Relaxed point defects in Ag2P3 (C2/m)

Each is one defect in a periodic cell, named by the atoms that it adds and removes. Nearby atoms may have rearranged, and its site needn't be the most stable one. Unless it was free, the lattice is the bulk crystal's, which may come from another functional.

One interstitial H atom (Ag28HP42), relaxed in r2SCAN with the lattice free:
71
Lattice="7.4293 -7.4152 4.411 7.4293 7.4152 4.4111 -6.1027 22.2456 8.892" pbc="T T T"
P 1.476 1.75 1.367
P 2.941 1.786 2.984
P -0.047 5.65 3.009
Ag 5.926 -3.674 4.346
Ag 5.926 3.674 4.346
P -0.436 7.415 4.29
P 5.529 7.415 4.26
Ag 2.943 3.713 4.405
P 6.3 0 4.527
P 3.305 7.415 4.531
P 5.919 -1.77 5.801
P 5.919 1.77 5.801
P 2.923 5.652 5.811
P 8.906 5.665 5.778
P 2.923 9.178 5.811
P -0.075 12.994 5.903
Ag 6.584 5.839 6.426
Ag 6.584 8.991 6.426
Ag 9.643 -1.501 6.592
Ag 9.643 1.501 6.592
Ag 0.666 8.919 6.644
Ag -2.339 13.331 6.69
Ag 3.676 13.311 6.677
P 7.382 1.765 7.42
P 4.395 5.647 7.429
P 10.37 5.628 7.395
P 4.395 9.183 7.429
P 1.411 13.057 7.503
H 7.19 7.415 8.105
P 4.022 7.415 8.705
P 10.135 7.415 8.663
Ag 4.391 3.714 8.846
Ag 7.385 3.712 8.816
Ag 10.373 3.702 8.816
Ag 4.391 11.115 8.846
Ag 7.385 11.118 8.816
P 0.995 14.83 8.76
Ag 1.392 11.117 8.892
Ag -1.61 18.537 8.853
Ag 1.392 18.543 8.892
P -1.229 14.83 8.989
P 4.767 14.83 8.965
P 7.982 7.415 9.297
P 4.375 13.062 10.243
P 4.375 16.598 10.243
P 7.354 9.251 10.314
P -1.625 16.6 10.258
P 1.385 20.496 10.26
Ag -0.9 20.728 11.036
Ag -0.9 23.763 11.036
Ag 5.09 8.915 11.101
Ag 11.105 8.934 11.088
Ag 2.111 13.323 11.077
Ag 8.096 13.326 11.055
Ag 2.111 16.337 11.077
P 8.841 9.188 11.915
P 5.832 13.065 11.869
P -0.165 16.599 11.879
P 5.832 16.595 11.869
P 2.82 20.488 11.899
P 2.82 24.003 11.899
P 5.435 14.83 13.147
P 2.419 22.245 13.178
Ag 2.818 18.533 13.282
Ag 5.819 18.538 13.264
Ag 2.818 25.957 13.282
P 3.211 14.83 13.385
P 9.218 14.83 13.388
P 8.814 16.58 14.671
P 5.805 20.475 14.669
P 7.264 20.477 16.29
